Relaxed structures: P63/mmc Zn(0001) on F-43m HfPdSn(110)

10 cells of Zn(0001) on 2 of HfPdSn(110), with [1-100] along [1-10]; the film is strained by −2.1% and −4.1% in the plane and +6.7% along its normal. The learned potential PET-MAD placed the film on the substrate, for up to three pairs of terminations. DFT then relaxed up to 6 Å on each side of the interface, with the rest of the substrate held and the rest of the film rigid, and the same atoms of each slab alone.

The interface (Hf20Pd20Sn20Zn50), relaxed in r2SCAN+rVV10:
110
Lattice="4.4555 0 0 0 12.6021 0 0 0 46.08" pbc="T T F"
Sn 2.23 6.199 6.61
Sn 2.23 12.5 6.61
Pd 0.001 1.553 6.89
Hf 2.232 3.116 6.922
Pd 0.001 7.854 6.89
Hf 2.232 9.418 6.922
Hf 0.002 0.003 8.991
Sn 0 3.163 9.041
Hf 0.002 6.304 8.991
Sn 0 9.464 9.041
Pd 2.227 4.73 9.066
Pd 2.227 11.031 9.066
Sn 2.228 0 11.268
Pd 0 1.575 11.268
Hf 2.228 3.151 11.268
Sn 2.228 6.301 11.268
Pd 0 7.876 11.268
Hf 2.228 9.452 11.268
Hf 0 0 13.496
Sn 0 3.151 13.496
Pd 2.228 4.726 13.496
Hf 0 6.301 13.496
Sn 0 9.452 13.496
Pd 2.228 11.027 13.496
Sn 2.228 0 15.724
Pd 0 1.575 15.724
Hf 2.228 3.151 15.724
Sn 2.228 6.301 15.724
Pd 0 7.876 15.724
Hf 2.228 9.452 15.724
Hf 0 0 17.951
Sn 0 3.151 17.951
Pd 2.228 4.726 17.951
Hf 0 6.301 17.951
Sn 0 9.452 17.951
Pd 2.228 11.027 17.951
Sn 2.228 0 20.179
Pd 0 1.575 20.179
Hf 2.228 3.151 20.179
Sn 2.228 6.301 20.179
Pd 0 7.876 20.179
Hf 2.228 9.452 20.179
Hf 4.452 0.004 22.429
Sn 4.454 3.138 22.42
Pd 2.225 4.71 22.407
Hf 4.452 6.28 22.395
Sn 4.454 9.46 22.388
Pd 2.225 11.044 22.419
Pd 4.447 1.557 24.644
Sn 2.214 6.305 24.612
Pd 4.447 7.847 24.581
Hf 2.225 9.447 24.604
Sn 2.219 0.006 24.69
Hf 2.226 3.15 24.66
Sn 0.004 9.514 26.689
Sn 4.453 3.212 26.82
Pd 2.217 4.826 26.843
Hf 4.41 6.337 26.887
Pd 2.238 11.043 26.859
Hf 4.424 0.151 27.065
Zn 1.878 2.006 28.627
Zn 2.051 6.818 28.719
Zn 1.93 9.405 29.044
Zn 4.202 8.142 29.084
Zn 4.11 10.772 29.213
Zn 1.941 12.175 29.159
Zn 1.801 4.381 29.47
Zn 3.989 3.108 29.698
Zn 4.149 5.744 29.805
Zn 4.19 0.632 29.941
Zn 0.29 9.415 31.365
Zn 2.512 10.717 31.53
Zn 2.416 5.748 31.732
Zn 2.426 0.609 31.895
Zn 2.445 3.164 32.038
Zn 0.23 4.439 32.049
Zn 0.244 1.884 32.129
Zn 2.484 8.27 32.108
Zn 0.242 7.018 32.158
Zn 0.27 11.842 32.241
Zn 3.935 0.629 34.549
Zn 1.708 1.889 34.549
Zn 3.935 3.149 34.549
Zn 1.708 4.41 34.549
Zn 3.935 5.67 34.549
Zn 1.708 6.93 34.549
Zn 3.935 8.19 34.549
Zn 1.708 9.45 34.549
Zn 3.935 10.711 34.549
Zn 1.708 11.971 34.549
Zn 2.451 0.624 37.067
Zn 0.224 1.884 37.067
Zn 2.451 3.144 37.067
Zn 0.224 4.404 37.067
Zn 2.451 5.665 37.067
Zn 0.224 6.925 37.067
Zn 2.451 8.185 37.067
Zn 0.224 9.445 37.067
Zn 2.451 10.705 37.067
Zn 0.224 11.966 37.067
Zn 3.937 0.628 39.586
Zn 1.709 1.888 39.586
Zn 3.937 3.148 39.586
Zn 1.709 4.408 39.586
Zn 3.937 5.668 39.586
Zn 1.709 6.929 39.586
Zn 3.937 8.189 39.586
Zn 1.709 9.449 39.586
Zn 3.937 10.709 39.586
Zn 1.709 11.97 39.586

The strained slab of P63/mmc Zn(0001) alone (Zn50), relaxed in r2SCAN+rVV10:
50
Lattice="4.4555 0 0 0 12.6021 0 0 0 24" pbc="T T F"
Zn 1.67 1.84 6.945
Zn 1.669 6.881 6.946
Zn 1.67 9.4 6.947
Zn 3.898 10.661 6.947
Zn 3.898 0.579 6.954
Zn 3.897 3.1 6.955
Zn 1.67 4.36 6.951
Zn 3.898 5.62 6.95
Zn 3.897 8.141 6.962
Zn 1.669 11.921 6.955
Zn 2.438 0.582 9.46
Zn 0.21 1.843 9.465
Zn 2.438 3.103 9.466
Zn 0.211 4.363 9.47
Zn 2.438 5.623 9.459
Zn 0.21 6.883 9.464
Zn 2.438 8.143 9.477
Zn 0.211 9.404 9.455
Zn 2.438 10.664 9.464
Zn 0.211 11.924 9.474
Zn 3.898 0.587 11.988
Zn 1.671 1.847 11.988
Zn 3.898 3.107 11.988
Zn 1.671 4.367 11.988
Zn 3.898 5.627 11.988
Zn 1.671 6.887 11.988
Zn 3.898 8.148 11.988
Zn 1.671 9.408 11.988
Zn 3.898 10.668 11.988
Zn 1.671 11.928 11.988
Zn 2.414 0.581 14.507
Zn 0.186 1.841 14.507
Zn 2.414 3.102 14.507
Zn 0.186 4.362 14.507
Zn 2.414 5.622 14.507
Zn 0.186 6.882 14.507
Zn 2.414 8.142 14.507
Zn 0.186 9.403 14.507
Zn 2.414 10.663 14.507
Zn 0.186 11.923 14.507
Zn 3.899 0.585 17.026
Zn 1.672 1.845 17.026
Zn 3.899 3.106 17.026
Zn 1.672 4.366 17.026
Zn 3.899 5.626 17.026
Zn 1.672 6.886 17.026
Zn 3.899 8.146 17.026
Zn 1.672 9.407 17.026
Zn 3.899 10.667 17.026
Zn 1.672 11.927 17.026
